Relaxed point defects in AlSc2Cu3O6 (P-3m1)

Each is one defect in a periodic cell, named by the atoms that it adds and removes. Nearby atoms may have rearranged, and its site needn't be the most stable one. Unless it was free, the lattice is the bulk crystal's, which may come from another functional.

O in place of one Al atom (Al8Cu27O55Sc18, charge -3, atomic moments summing to 1.9 μB), relaxed in r2SCAN:
108
Lattice="9.2776 0 0 4.6388 8.0347 0 0 0 17.0779" pbc="T T T"
Al 3.079 0.032 0.039
Al 6.199 0.034 0.036
Al 7.74 2.692 0.047
Al 10.814 2.693 0.049
Al 6.167 5.421 0.016
Al 12.387 5.421 0.015
Al 4.639 2.721 0.064
O 7.73 4.504 0.887
O 10.823 4.505 0.889
O 9.277 7.166 0.887
O 3.155 1.865 1.021
O 6.122 1.865 1.019
O 9.277 2.156 0.985
O 4.639 4.483 0.987
O 6.477 7.007 0.964
O 12.08 7.01 0.962
Cu 7.734 4.482 2.73
Cu 10.82 4.484 2.732
Cu 9.277 7.123 2.725
Cu 6.132 1.848 2.823
Cu 3.144 1.85 2.824
Cu 9.277 1.928 2.766
Cu 4.636 4.459 2.806
Cu 6.287 7.076 2.751
Cu 12.261 7.075 2.75
O 9.278 1.76 4.613
O 7.722 4.435 4.588
O 10.833 4.434 4.589
O 6.158 7.149 4.601
O 9.276 7.142 4.571
O 12.395 7.147 4.6
O 3.076 1.787 4.652
O 6.2 1.786 4.65
O 4.637 4.456 4.65
Sc 4.636 0.881 5.641
Sc 9.276 3.556 5.638
Sc 7.725 6.236 5.591
Sc 10.826 6.235 5.591
Sc 1.534 0.881 5.683
Sc 7.741 0.882 5.68
Sc 3.081 3.566 5.693
Sc 6.193 3.566 5.69
Sc 4.638 6.249 5.678
O 4.638 2.661 6.739
O 6.201 5.362 6.746
O 9.275 5.356 6.703
O 12.35 5.363 6.747
O 7.737 8.001 6.714
O 10.815 8.002 6.711
O 7.747 2.672 6.773
O 10.803 2.671 6.776
O 4.637 8.027 6.802
Cu 4.641 2.741 8.545
Cu 9.285 5.351 8.536
Cu 7.773 7.943 8.529
Cu 10.787 7.939 8.527
Cu 9.276 0.085 8.649
Cu 7.859 2.599 8.607
Cu 10.697 2.6 8.611
Cu 3.103 5.323 8.575
Cu 6.173 5.32 8.573
O 4.643 2.75 10.349
O 7.786 7.943 10.337
O 10.779 7.941 10.334
O 7.836 2.566 10.435
O 10.728 2.569 10.439
O 3.128 5.283 10.397
O 6.157 5.281 10.394
O 9.284 5.329 10.362
O 9.28 0.046 10.494
Sc 3.11 1.753 11.307
Sc 6.175 1.752 11.304
Sc 7.75 4.375 11.391
Sc 10.816 4.377 11.398
Sc 6.207 7.092 11.415
Sc 12.355 7.091 11.42
Sc 4.643 4.433 11.645
Sc 9.283 7.103 11.57
Sc 9.282 1.607 11.996
O 1.836 0.791 12.5
O 7.45 0.795 12.499
O 4.642 0.903 12.481
O 3.059 3.493 12.531
O 6.226 3.491 12.528
O 9.28 3.568 12.549
O 7.717 6.154 12.487
O 10.843 6.157 12.493
O 4.643 6.253 12.542
O 9.282 0.527 14.046
Cu 7.802 6.207 14.311
Cu 10.74 6.213 14.314
Cu 4.64 0.946 14.353
Cu 1.835 0.97 14.387
Cu 7.451 0.986 14.384
Cu 3.082 3.48 14.387
Cu 6.201 3.48 14.383
Cu 9.27 3.719 14.361
Cu 4.654 6.651 14.429
O 4.64 5.954 16.108
O 7.772 6.259 16.118
O 10.779 6.259 16.12
O 4.638 0.933 16.217
O 1.884 1.114 16.188
O 7.393 1.116 16.185
O 3.111 3.607 16.226
O 6.164 3.606 16.222
O 9.276 3.655 16.157
Al 9.276 5.388 17.062

O in place of one Al atom (Al8Cu27O55Sc18, charge -5), loosely relaxed in r2SCAN:
108
Lattice="9.2776 0 0 4.6388 8.0347 0 0 0 17.0779" pbc="T T T"
Al 3.054 0.036 0.026
Al 6.207 0.036 0.027
Al 4.63 2.708 0.028
Al 7.734 2.68 0.027
Al 10.802 2.681 0.026
Al 6.155 5.413 0.024
Al 12.383 5.413 0.023
O 7.719 4.493 0.898
O 10.82 4.49 0.9
O 9.269 7.174 0.902
O 6.114 1.85 1.019
O 3.144 1.852 1.017
O 9.268 2.17 1.017
O 4.628 4.427 1.013
O 6.481 6.998 1.011
O 12.059 6.999 1.012
Cu 7.725 4.488 2.729
Cu 10.813 4.494 2.731
Cu 9.279 7.149 2.732
Cu 3.126 1.824 2.817
Cu 6.129 1.828 2.819
Cu 9.272 1.915 2.789
Cu 4.632 4.429 2.813
Cu 6.284 7.107 2.787
Cu 12.244 7.094 2.791
O 9.28 1.743 4.642
O 3.046 1.763 4.646
O 6.212 1.777 4.649
O 4.642 4.5 4.644
O 7.717 4.463 4.578
O 10.816 4.481 4.581
O 9.283 7.138 4.582
O 6.146 7.174 4.64
O 12.386 7.157 4.645
Sc 4.631 0.878 5.625
Sc 3.072 3.582 5.617
Sc 9.271 3.569 5.606
Sc 7.72 6.254 5.609
Sc 7.734 0.888 5.729
Sc 6.193 3.583 5.663
Sc 4.634 6.261 5.724
Sc 10.818 6.252 5.662
Sc 1.532 0.888 5.765
O 4.621 2.677 6.635
O 7.743 2.703 6.746
O 10.807 2.716 6.743
O 12.346 5.345 6.746
O 6.207 5.362 6.745
O 9.259 5.351 6.703
O 7.751 8.009 6.748
O 10.797 8.026 6.752
O 13.903 8.03 6.85
Cu 4.632 2.663 8.417
Cu 9.279 5.345 8.544
Cu 7.884 2.661 8.581
Cu 10.691 2.67 8.581
Cu 6.264 5.471 8.58
Cu 12.307 5.464 8.583
Cu 7.674 7.893 8.585
Cu 10.902 7.894 8.587
Cu 4.633 8.016 8.725
O 4.657 2.643 10.181
O 7.853 2.641 10.387
O 10.738 2.641 10.388
O 9.295 5.331 10.357
O 6.248 5.426 10.385
O 12.343 5.427 10.388
O 7.688 7.921 10.393
O 10.904 7.921 10.394
O 4.652 8.008 10.559
Sc 3.12 1.765 11.246
Sc 6.195 1.763 11.248
Sc 4.657 4.424 11.236
Sc 7.731 4.427 11.458
Sc 10.859 4.429 11.455
Sc 9.297 7.134 11.461
Sc 9.295 1.643 11.894
Sc 6.102 7.169 11.89
Sc 12.484 7.167 11.902
O 4.655 0.903 12.42
O 3.14 3.526 12.414
O 6.169 3.524 12.416
O 1.918 1.072 12.572
O 7.397 1.073 12.575
O 9.294 3.599 12.55
O 4.659 5.802 12.563
O 7.795 6.192 12.553
O 10.79 6.19 12.558
O 4.653 7.997 13.197
Cu 4.643 0.982 14.316
Cu 3.173 3.53 14.313
Cu 6.112 3.53 14.316
Cu 1.837 1.07 14.409
Cu 7.456 1.072 14.41
Cu 9.278 3.667 14.361
Cu 4.65 5.947 14.4
Cu 7.817 6.196 14.364
Cu 10.734 6.196 14.366
O 4.631 0.931 16.215
O 1.812 1.083 16.217
O 7.448 1.084 16.217
O 3.098 3.592 16.212
O 6.163 3.591 16.215
O 9.267 3.649 16.168
O 4.631 5.963 16.211
O 7.763 6.255 16.169
O 10.772 6.255 16.17
Al 9.268 5.386 17.073

O in place of one Al atom (Al8Cu27O55Sc18, charge -2, atomic moments summing to 0.9 μB), relaxed in r2SCAN:
108
Lattice="9.2776 0 0 4.6388 8.0347 0 0 0 17.0779" pbc="T T T"
Al 3.093 0.006 0.044
Al 6.219 0.006 0.043
Al 1.548 2.681 0.045
Al 7.767 2.692 0.049
Al 3.112 5.388 0.042
Al 6.212 5.385 0.048
Al 4.655 2.69 0.071
O 7.758 4.483 0.887
O 10.831 4.483 0.889
O 9.295 7.144 0.889
O 3.156 1.825 1
O 6.157 1.824 1.005
O 9.295 2.139 0.965
O 4.656 4.425 1.003
O 6.496 6.987 0.962
O 12.104 6.991 0.951
Cu 9.287 1.926 2.749
Cu 7.761 4.484 2.732
Cu 10.817 4.484 2.734
Cu 6.312 7.082 2.747
Cu 9.29 7.128 2.734
Cu 12.258 7.079 2.742
Cu 3.152 1.821 2.812
Cu 6.145 1.81 2.813
Cu 4.639 4.419 2.811
O 3.102 1.791 4.645
O 6.178 1.789 4.643
O 9.284 1.769 4.59
O 4.639 4.457 4.641
O 7.719 4.458 4.582
O 10.844 4.458 4.586
O 6.173 7.156 4.588
O 9.282 7.164 4.587
O 12.383 7.15 4.585
Sc 7.736 0.889 5.642
Sc 9.28 3.571 5.604
Sc 4.639 6.255 5.641
Sc 7.73 6.254 5.604
Sc 10.83 6.253 5.613
Sc 1.545 0.889 5.655
Sc 4.64 0.889 5.689
Sc 3.092 3.576 5.686
Sc 6.188 3.575 5.678
O 7.751 2.68 6.729
O 10.805 2.682 6.742
O 6.197 5.373 6.73
O 9.277 5.357 6.7
O 12.362 5.374 6.744
O 7.725 8.016 6.747
O 10.835 8.019 6.746
O 13.914 8.033 6.748
O 4.641 2.68 6.765
Cu 7.749 2.677 8.548
Cu 6.193 5.374 8.548
Cu 9.278 5.355 8.526
Cu 4.619 2.668 8.578
Cu 10.812 2.671 8.566
Cu 12.364 5.391 8.569
Cu 7.717 8.026 8.571
Cu 10.852 8.011 8.571
Cu 13.897 8.022 8.576
O 3.081 0.016 10.399
O 1.556 2.66 10.394
O 4.603 2.656 10.397
O 7.725 2.678 10.37
O 9.272 5.35 10.354
O 6.184 5.351 10.37
O 12.373 5.387 10.397
O 10.853 8.022 10.399
O 13.894 8.02 10.41
Sc 6.172 1.789 11.443
Sc 4.634 4.45 11.437
Sc 10.827 4.461 11.429
Sc 9.279 7.141 11.426
Sc 3.08 1.78 11.538
Sc 9.27 1.781 11.46
Sc 7.726 4.459 11.451
Sc 6.177 7.136 11.467
Sc 12.383 7.147 11.567
O 1.532 0.885 12.543
O 4.645 0.875 12.547
O 7.686 0.956 12.525
O 3.084 3.585 12.548
O 6.177 3.567 12.531
O 9.278 3.573 12.487
O 4.671 6.174 12.526
O 7.736 6.246 12.487
O 10.801 6.234 12.499
Cu 9.282 3.667 14.313
Cu 7.817 6.202 14.313
Cu 10.715 6.183 14.321
Cu 4.682 0.895 14.398
Cu 7.623 1.038 14.401
Cu 3.116 3.608 14.398
Cu 6.167 3.564 14.387
Cu 4.71 6.084 14.401
Cu 1.407 0.82 14.454
O 13.7 7.912 14.48
O 9.292 3.635 16.118
O 7.792 6.234 16.118
O 10.796 6.235 16.122
O 4.652 0.91 16.231
O 1.89 1.096 16.158
O 7.398 1.132 16.167
O 3.111 3.578 16.232
O 6.195 3.579 16.225
O 4.677 5.844 16.167
Al 9.299 5.372 17.058

O in place of one Al atom (Al8Cu27O55Sc18, charge -4, atomic moments summing to 1 μB), loosely relaxed in r2SCAN:
108
Lattice="9.2776 0 0 4.6388 8.0347 0 0 0 17.0779" pbc="T T T"
Al 3.089 0 0.029
Al 6.185 0.002 0.029
Al 7.735 2.674 0.03
Al 10.813 2.673 0.03
Al 4.637 2.703 0.056
O 7.723 4.484 0.888
O 10.826 4.483 0.887
O 9.275 7.145 0.889
O 3.153 1.851 1.02
O 6.117 1.85 1.02
O 9.274 2.124 0.977
O 4.637 4.444 0.988
O 6.489 6.988 0.972
O 12.064 6.99 0.972
Cu 7.723 4.469 2.726
Cu 10.824 4.465 2.726
Cu 9.271 7.114 2.72
Cu 3.143 1.844 2.82
Cu 6.126 1.844 2.82
Cu 9.274 1.912 2.759
Cu 4.635 4.428 2.803
Cu 6.293 7.069 2.751
Cu 12.253 7.068 2.751
O 3.073 1.781 4.648
O 6.198 1.778 4.649
O 9.274 1.754 4.61
O 7.719 4.425 4.583
O 10.831 4.422 4.583
O 4.633 4.452 4.647
O 6.15 7.146 4.597
O 9.272 7.142 4.562
O 12.399 7.147 4.597
Sc 4.634 0.875 5.641
Sc 9.273 3.551 5.637
Sc 7.723 6.234 5.576
Sc 10.823 6.233 5.569
Sc 1.533 0.876 5.682
Sc 7.737 0.876 5.686
Sc 3.081 3.558 5.691
Sc 6.187 3.559 5.683
Sc 4.635 6.244 5.68
O 4.636 2.654 6.733
O 6.203 5.356 6.725
O 9.274 5.355 6.679
O 12.34 5.359 6.726
O 7.735 7.993 6.7
O 10.81 7.991 6.697
O 7.744 2.669 6.767
O 10.8 2.667 6.768
O 4.636 8.022 6.794
Cu 4.644 2.709 8.544
Cu 6.201 5.29 8.549
Cu 9.285 5.342 8.515
Cu 7.776 7.936 8.517
Cu 10.783 7.932 8.515
Cu 9.279 0.11 8.642
Cu 7.859 2.592 8.608
Cu 10.697 2.593 8.611
Cu 3.075 5.294 8.551
O 4.649 2.704 10.342
O 9.288 5.308 10.335
O 7.784 7.929 10.316
O 10.787 7.93 10.314
O 7.831 2.556 10.432
O 10.739 2.559 10.436
O 3.112 5.248 10.36
O 6.179 5.248 10.357
O 9.286 0.058 10.473
Sc 3.106 1.725 11.318
Sc 6.189 1.724 11.323
Sc 7.752 4.365 11.394
Sc 10.821 4.367 11.404
Sc 6.18 7.057 11.423
Sc 12.392 7.057 11.422
Sc 9.287 7.082 11.533
Sc 4.648 4.434 11.625
Sc 9.288 1.613 12.037
O 4.646 6.228 12.447
O 1.826 0.735 12.491
O 7.472 0.736 12.491
O 4.646 0.873 12.471
O 3.067 3.471 12.517
O 6.227 3.474 12.516
O 9.282 3.595 12.528
O 7.732 6.145 12.471
O 10.838 6.149 12.475
O 9.294 1.137 14.132
Cu 7.839 6.217 14.301
Cu 10.721 6.234 14.303
Cu 4.646 0.914 14.35
Cu 1.97 0.959 14.358
Cu 7.326 0.96 14.356
Cu 3.1 3.449 14.372
Cu 6.2 3.458 14.372
Cu 9.252 3.677 14.354
Cu 4.65 7.589 15.204
O 4.637 5.987 16.144
O 7.78 6.245 16.12
O 10.771 6.247 16.122
O 4.635 0.913 16.225
O 1.886 1.068 16.193
O 7.385 1.073 16.192
O 3.11 3.582 16.215
O 6.161 3.582 16.217
O 9.271 3.638 16.163
Al 9.274 5.359 17.047
Al 6.147 5.413 17.066
Al 12.403 5.415 17.064

Cu in place of one O atom (Al9Cu28O53Sc18, charge +3), loosely relaxed in r2SCAN:
108
Lattice="9.2776 0 0 4.6388 8.0347 0 0 0 17.0779" pbc="T T T"
O 7.705 4.447 0.847
O 10.858 4.459 0.849
O 6.182 7.089 0.843
O 12.365 7.089 0.837
O 3.08 1.82 0.857
O 6.197 1.812 0.856
O 4.639 4.456 0.866
O 9.276 7.134 0.882
Cu 6.34 1.823 2.707
Cu 2.912 1.876 2.703
Cu 4.63 4.494 2.71
Cu 7.697 4.463 2.694
Cu 10.916 4.529 2.699
Cu 6.328 7.026 2.683
Cu 12.153 6.999 2.677
Cu 9.295 7.124 2.711
Cu 9.403 2.678 2.809
Cu 9.208 0.388 3.344
O 3.034 1.832 4.524
O 6.246 1.819 4.529
O 4.635 4.527 4.524
O 7.754 4.505 4.514
O 10.812 4.513 4.52
O 6.166 7.22 4.505
O 9.281 7.18 4.51
O 12.385 7.224 4.503
O 9.275 1.853 4.579
Sc 4.636 0.953 5.548
Sc 3.095 3.619 5.623
Sc 6.184 3.619 5.601
Sc 7.736 6.304 5.612
Sc 10.819 6.306 5.621
Sc 9.279 3.643 5.714
Sc 4.641 6.281 5.675
Sc 1.573 0.957 5.76
Sc 7.702 0.961 5.784
O 4.642 2.712 6.645
O 3.129 0.04 6.676
O 6.139 0.042 6.685
O 9.278 0.032 6.716
O 7.715 2.761 6.727
O 10.834 2.752 6.726
O 6.199 5.402 6.662
O 9.274 5.433 6.685
O 12.356 5.41 6.667
Cu 3.117 0.027 8.519
Cu 6.161 0.031 8.527
Cu 4.647 2.665 8.489
Cu 6.235 5.402 8.502
Cu 9.271 5.404 8.527
Cu 12.327 5.415 8.504
Cu 9.275 0.054 8.56
Cu 7.74 2.72 8.567
Cu 10.804 2.709 8.564
O 3.088 0.026 10.347
O 4.641 2.661 10.316
O 6.221 5.395 10.324
O 12.336 5.399 10.325
O 6.192 0.027 10.352
O 9.276 0.042 10.383
O 7.748 2.692 10.391
O 10.805 2.691 10.387
O 9.276 5.37 10.353
Sc 4.638 4.484 11.297
Sc 3.091 1.802 11.429
Sc 6.185 1.801 11.435
Sc 7.736 4.487 11.441
Sc 10.819 4.487 11.435
Sc 6.188 7.167 11.428
Sc 9.278 7.163 11.406
Sc 12.365 7.167 11.436
Sc 9.276 1.805 11.486
O 4.635 0.908 12.511
O 3.119 3.606 12.452
O 6.153 3.607 12.454
O 4.64 6.238 12.452
O 7.735 6.276 12.505
O 10.816 6.273 12.506
O 1.555 0.906 12.565
O 7.721 0.908 12.569
O 9.278 3.601 12.571
Cu 4.63 0.893 14.329
Cu 3.152 3.605 14.256
Cu 6.123 3.607 14.257
Cu 4.641 6.194 14.255
Cu 7.755 6.266 14.318
Cu 10.795 6.263 14.317
Cu 1.434 0.959 14.393
Cu 7.85 0.957 14.395
Cu 9.286 3.44 14.397
O 3.149 3.6 16.112
O 6.129 3.599 16.113
O 4.639 6.175 16.111
O 4.634 0.893 16.194
O 7.74 6.237 16.172
O 10.808 6.237 16.169
O 1.412 0.948 16.312
O 7.87 0.951 16.311
O 9.281 3.404 16.315
Al 1.72 2.763 16.912
Al 7.56 2.763 16.914
Al 4.639 7.823 16.921
Al 3.099 5.341 17.015
Al 6.178 5.338 17.021
Al 4.64 2.683 17.057
Al 9.277 5.368 17.058
Al 7.742 8.022 17.066
Al 10.809 8.023 17.063

Cu in place of one O atom (Al9Cu28O53Sc18, charge -1), loosely relaxed in r2SCAN:
108
Lattice="9.2776 0 0 4.6388 8.0347 0 0 0 17.0779" pbc="T T T"
Al 10.807 2.668 0.013
Al 6.17 5.346 0.003
Al 9.254 5.347 -0.001
Al 7.709 8.028 0.024
Al 13.904 8.029 0.008
O 12.345 7.132 0.837
O 3.074 1.778 0.917
O 6.16 1.789 0.858
O 9.263 1.784 0.892
O 4.626 4.444 0.872
O 7.706 4.449 0.892
O 10.806 4.453 0.878
O 6.168 7.137 0.923
O 9.259 7.137 0.884
Cu 9.387 1.77 2.745
Cu 6.041 1.859 2.69
Cu 4.627 4.37 2.716
Cu 7.669 4.425 2.744
Cu 10.779 4.457 2.726
Cu 12.269 7.046 2.658
Cu 9.258 7.119 2.732
Cu 2.975 1.71 2.786
Cu 6.167 7.228 2.789
O 12.257 7.01 4.45
O 5.996 1.857 4.498
O 4.616 4.381 4.529
O 10.743 4.473 4.54
O 9.267 7.104 4.549
O 2.943 1.67 4.625
O 9.361 1.74 4.572
O 7.643 4.401 4.568
O 6.113 7.213 4.626
Sc 7.657 0.876 5.173
Sc 3.014 3.507 5.516
Sc 4.584 6.188 5.518
Sc 4.555 0.859 5.615
Sc 9.222 3.529 5.635
Sc 7.672 6.228 5.556
Sc 10.782 6.22 5.73
Sc 6.134 3.528 5.795
Sc 1.399 0.818 6.063
O 7.701 2.53 6.621
O 6.183 0.035 6.651
O 4.525 2.633 6.71
O 10.786 2.785 6.726
O 3.07 5.275 6.673
O 9.195 5.328 6.696
O 6.122 5.371 6.685
O 7.781 7.924 6.739
Cu 13.06 7.871 7.37
Cu 6.17 0.034 8.503
Cu 8.021 2.207 8.472
Cu 4.512 2.598 8.53
Cu 9.313 5.432 8.513
Cu 12.402 5.435 8.5
Cu 6.018 5.737 8.511
Cu 1.548 2.649 8.569
Cu 7.787 8.019 8.578
Cu 0.761 0.359 8.809
O 6.221 0.006 10.349
O 4.657 2.691 10.346
O 7.804 2.66 10.321
O 3.121 5.407 10.345
O 6.207 5.445 10.349
O 9.335 5.398 10.34
O 3.124 0.016 10.428
O 1.592 2.707 10.422
O 0.06 0.006 10.578
Sc 7.764 4.476 11.315
Sc 6.231 1.809 11.373
Sc 4.676 4.494 11.374
Sc 10.863 4.494 11.431
Sc 9.319 7.163 11.448
Sc 3.137 1.814 11.469
Sc 9.308 1.811 11.506
Sc 12.408 7.168 11.465
Sc 6.223 7.154 11.574
O 6.23 3.6 12.449
O 4.703 0.919 12.514
O 7.717 0.935 12.536
O 3.144 3.619 12.51
O 9.288 3.636 12.508
O 7.805 6.21 12.527
O 10.853 6.264 12.527
O 1.617 0.947 12.582
O 4.651 6.209 12.555
Cu 4.664 0.913 14.337
Cu 7.696 0.932 14.348
Cu 3.12 3.595 14.334
Cu 6.208 3.592 14.289
Cu 9.258 3.627 14.334
Cu 7.765 6.197 14.348
Cu 10.804 6.23 14.342
Cu 1.588 0.92 14.385
Cu 4.645 6.191 14.364
O 1.533 0.881 16.217
O 4.61 0.888 16.186
O 7.719 0.898 16.189
O 3.074 3.555 16.185
O 6.174 3.572 16.153
O 9.255 3.566 16.186
O 4.638 6.24 16.201
O 7.706 6.241 16.199
O 10.792 6.234 16.184
Al 4.619 2.672 17.063
Al 7.712 2.678 17.066
Al 12.352 5.342 17.063
Al 10.799 8.031 17.059

Cu in place of one O atom (Al9Cu28O53Sc18, charge -3), relaxed in r2SCAN:
108
Lattice="9.2776 0 0 4.6388 8.0347 0 0 0 17.0779" pbc="T T T"
Al 6.303 5.422 0.038
Al 7.803 2.835 0.128
Al 4.804 8.021 0.072
O 3.269 1.824 0.812
O 7.798 4.65 0.834
O 6.362 7.108 0.822
O 6.171 1.815 0.856
O 4.694 4.495 0.869
O 10.941 4.599 0.854
O 12.403 7.109 0.867
O 9.396 7.211 0.855
Cu 9.575 1.947 1.572
Cu 5.71 7.901 2.646
Cu 2.854 1.787 2.663
Cu 8.114 3.597 2.682
Cu 10.735 4.302 2.705
Cu 4.523 4.395 2.7
Cu 9.412 7.229 2.694
Cu 12.351 7.15 2.749
Cu 6.226 1.747 2.754
Cu 8.508 1.281 3.299
O 3.029 1.772 4.536
O 4.521 4.399 4.525
O 6.092 7.038 4.486
O 9.203 7.118 4.503
O 6.145 1.656 4.646
O 7.707 4.377 4.551
O 10.714 4.366 4.581
O 12.282 7.171 4.631
O 9.074 1.763 5.013
Sc 1.451 0.814 5.478
Sc 6.12 3.516 5.493
Sc 7.629 6.185 5.49
Sc 10.736 6.195 5.526
Sc 4.533 0.844 5.614
Sc 4.572 6.196 5.568
Sc 3.005 3.514 5.655
Sc 9.177 3.55 5.799
Sc 7.617 0.829 5.998
O 4.576 2.636 6.695
O 6.109 5.287 6.653
O 12.273 5.322 6.686
O 9.186 5.4 6.714
O 7.613 7.968 6.653
O 1.528 2.61 6.754
O 7.525 2.723 6.845
O 4.622 7.882 6.78
O 10.621 7.903 6.788
Cu 1.596 2.635 8.55
Cu 4.631 2.69 8.516
Cu 6.16 5.324 8.479
Cu 12.351 5.341 8.509
Cu 9.23 5.446 8.522
Cu 7.678 7.992 8.472
Cu 7.584 2.737 8.633
Cu 4.68 7.943 8.578
Cu 10.693 7.957 8.592
O 3.111 0.015 10.309
O 6.214 5.363 10.323
O 9.292 5.365 10.344
O 12.392 5.397 10.347
O 6.232 0.039 10.403
O 9.277 0.03 10.396
O 4.692 2.682 10.355
O 7.746 2.676 10.437
O 10.826 2.685 10.368
Sc 3.115 1.799 11.386
Sc 4.662 4.482 11.386
Sc 7.752 4.483 11.44
Sc 10.845 4.481 11.401
Sc 6.206 7.155 11.389
Sc 9.296 7.158 11.385
Sc 6.207 1.801 11.518
Sc 9.301 1.8 11.495
Sc 12.395 7.159 11.486
O 7.751 6.28 12.448
O 1.595 0.891 12.465
O 4.628 0.891 12.473
O 3.121 3.587 12.455
O 6.19 3.617 12.512
O 9.308 3.61 12.486
O 4.681 6.248 12.493
O 10.824 6.256 12.473
O 7.759 0.902 12.573
Cu 1.685 0.813 14.297
Cu 4.651 0.864 14.298
Cu 3.164 3.635 14.285
Cu 6.251 3.635 14.347
Cu 9.302 3.733 14.316
Cu 4.716 6.285 14.334
Cu 7.853 6.337 14.277
Cu 10.826 6.275 14.303
Cu 7.839 0.928 14.417
O 1.673 0.926 16.121
O 4.75 0.925 16.112
O 3.182 3.637 16.121
O 9.386 3.669 16.138
O 7.891 6.343 16.096
O 10.913 6.319 16.123
O 6.258 3.628 16.184
O 4.721 6.279 16.174
O 7.882 0.957 16.264
Al 1.69 2.759 16.975
Al 3.192 0.031 17.052
Al 6.29 0.057 17.072
Al 4.74 2.71 17.069
Al 3.168 5.419 17.073
Al 9.355 5.427 17.069

Cu in place of one O atom (Al9Cu28O53Sc18, charge +2, atomic moments summing to 0.7 μB), loosely relaxed in r2SCAN:
108
Lattice="9.2776 0 0 4.6388 8.0347 0 0 0 17.0779" pbc="T T T"
O 12.35 7.081 0.848
O 3.109 1.808 0.863
O 6.179 1.81 0.863
O 4.639 4.461 0.871
O 7.703 4.484 0.853
O 10.852 4.503 0.856
O 6.198 7.085 0.855
O 9.277 7.143 0.884
Cu 9.409 2.507 2.425
Cu 6.323 1.829 2.713
Cu 2.927 1.861 2.707
Cu 4.634 4.491 2.717
Cu 7.731 4.452 2.703
Cu 10.852 4.512 2.706
Cu 6.345 7.025 2.699
Cu 12.136 6.959 2.69
Cu 9.286 7.12 2.721
Cu 9.182 0.397 3.267
O 3.05 1.835 4.532
O 6.229 1.826 4.538
O 9.277 1.849 4.546
O 4.636 4.522 4.538
O 7.736 4.516 4.524
O 10.826 4.522 4.528
O 6.177 7.204 4.522
O 9.28 7.175 4.529
O 12.379 7.208 4.514
Sc 4.636 0.947 5.565
Sc 3.094 3.617 5.63
Sc 6.185 3.618 5.616
Sc 9.279 3.625 5.627
Sc 7.738 6.3 5.638
Sc 10.816 6.302 5.643
Sc 1.562 0.957 5.712
Sc 7.714 0.961 5.736
Sc 4.641 6.282 5.665
O 3.117 0.048 6.684
O 6.154 0.049 6.69
O 9.278 0.035 6.71
O 4.641 2.711 6.662
O 10.821 2.747 6.711
O 7.73 2.754 6.713
O 6.191 5.401 6.678
O 9.277 5.406 6.684
O 12.363 5.407 6.681
Cu 3.104 0.04 8.52
Cu 6.173 0.041 8.525
Cu 4.641 2.672 8.503
Cu 10.812 2.715 8.549
Cu 6.218 5.399 8.512
Cu 9.275 5.386 8.52
Cu 12.341 5.405 8.514
Cu 9.277 0.045 8.551
Cu 7.74 2.72 8.551
O 3.083 0.031 10.348
O 4.641 2.672 10.333
O 6.21 5.394 10.336
O 9.278 5.369 10.346
O 12.348 5.395 10.337
O 6.198 0.031 10.351
O 9.278 0.039 10.378
O 7.743 2.694 10.38
O 10.814 2.694 10.377
Sc 4.639 4.485 11.335
Sc 3.092 1.803 11.438
Sc 6.186 1.802 11.44
Sc 7.738 4.488 11.435
Sc 10.819 4.489 11.433
Sc 6.189 7.169 11.435
Sc 9.279 7.166 11.391
Sc 12.366 7.169 11.439
Sc 9.278 1.809 11.472
O 4.638 0.904 12.508
O 3.111 3.604 12.472
O 6.165 3.605 12.47
O 4.64 6.248 12.468
O 7.741 6.278 12.497
O 10.813 6.277 12.497
O 1.551 0.911 12.561
O 7.728 0.912 12.563
O 9.278 3.601 12.556
Cu 4.639 0.888 14.329
Cu 3.122 3.593 14.284
Cu 6.15 3.595 14.281
Cu 4.642 6.223 14.277
Cu 7.759 6.275 14.314
Cu 10.793 6.275 14.311
Cu 1.439 0.959 14.398
Cu 7.847 0.955 14.399
Cu 9.286 3.473 14.388
O 3.118 3.591 16.138
O 6.152 3.592 16.134
O 4.64 6.199 16.13
O 4.64 0.895 16.184
O 7.745 6.255 16.162
O 10.806 6.256 16.157
O 1.425 0.945 16.308
O 7.858 0.948 16.309
O 9.279 3.454 16.287
Al 1.671 2.754 17.005
Al 7.601 2.758 16.989
Al 3.095 5.346 17.023
Al 6.182 5.345 17.034
Al 4.64 7.855 16.987
Al 4.639 2.686 17.062
Al 9.276 5.38 17.051
Al 7.741 8.032 17.07
Al 10.813 8.033 17.068
